Relaxed structures: CrCu3Se4

In CrCu3Se4, one Cr atom in 4 was replaced by Fe or Ga. All runs used one cell of 32 atoms, in which the atoms and the lattice relaxed.

CrCu3Se4 (P-43m), spin-polarized, relaxed in r2SCAN:
{"group": "P-43m", "cell": {"a": 5.596}, "sites": [["Cr", "1b", 0.5, 0.5, 0.5], ["Cu", "3c", 0, 0.5, 0.5], ["Se", "4e", 0.2588, 0.2588, 0.7412]]}

CrCu3Se4 (P-43m), spin-polarized, relaxed in PBEsol:
{"group": "P-43m", "cell": {"a": 5.518}, "sites": [["Cr", "1b", 0.5, 0.5, 0.5], ["Cu", "3c", 0, 0.5, 0.5], ["Se", "4e", 0.2569, 0.2569, 0.7431]]}

Fe substituting for Cr in CrCu3Se4 (P-43m), 1 in 4, spin-polarized, relaxed in r2SCAN:
{"group": "I-43m", "cell": {"a": 11.159}, "sites": [["Cr", "6b", 0, 0, 0.5], ["Cu", "12d", 0, 0.25, 0.5], ["Cu", "12e", 0, 0, 0.2473], ["Fe", "2a", 0, 0, 0], ["Se", "8c", 0.1235, 0.1235, 0.1235], ["Se", "24g", 0.1207, 0.1207, 0.6215]]}

Fe substituting for Cr in CrCu3Se4 (P-43m), 1 in 4, spin-polarized, relaxed in PBEsol:
{"group": "I-43m", "cell": {"a": 10.941}, "sites": [["Cr", "6b", 0, 0, 0.5], ["Cu", "12d", 0, 0.25, 0.5], ["Cu", "12e", 0, 0, 0.2473], ["Fe", "2a", 0, 0, 0], ["Se", "8c", 0.1276, 0.1276, 0.1276], ["Se", "24g", 0.1222, 0.1222, 0.6231]]}

Ga substituting for Cr in CrCu3Se4 (P-43m), 1 in 4, spin-polarized, relaxed in r2SCAN:
{"group": "I-43m", "cell": {"a": 11.161}, "sites": [["Cr", "6b", 0, 0, 0.5], ["Cu", "12d", 0, 0.25, 0.5], ["Cu", "12e", 0, 0, 0.2506], ["Ga", "2a", 0, 0, 0], ["Se", "8c", 0.1275, 0.1275, 0.1275], ["Se", "24g", 0.1208, 0.1208, 0.621]]}

Ga substituting for Cr in CrCu3Se4 (P-43m), 1 in 4, spin-polarized, relaxed in PBEsol:
{"group": "I-43m", "cell": {"a": 10.934}, "sites": [["Cr", "6b", 0, 0, 0.5], ["Cu", "12d", 0, 0.25, 0.5], ["Cu", "12e", 0, 0, 0.248], ["Ga", "2a", 0, 0, 0], ["Se", "8c", 0.1328, 0.1328, 0.1328], ["Se", "24g", 0.1218, 0.1218, 0.6231]]}
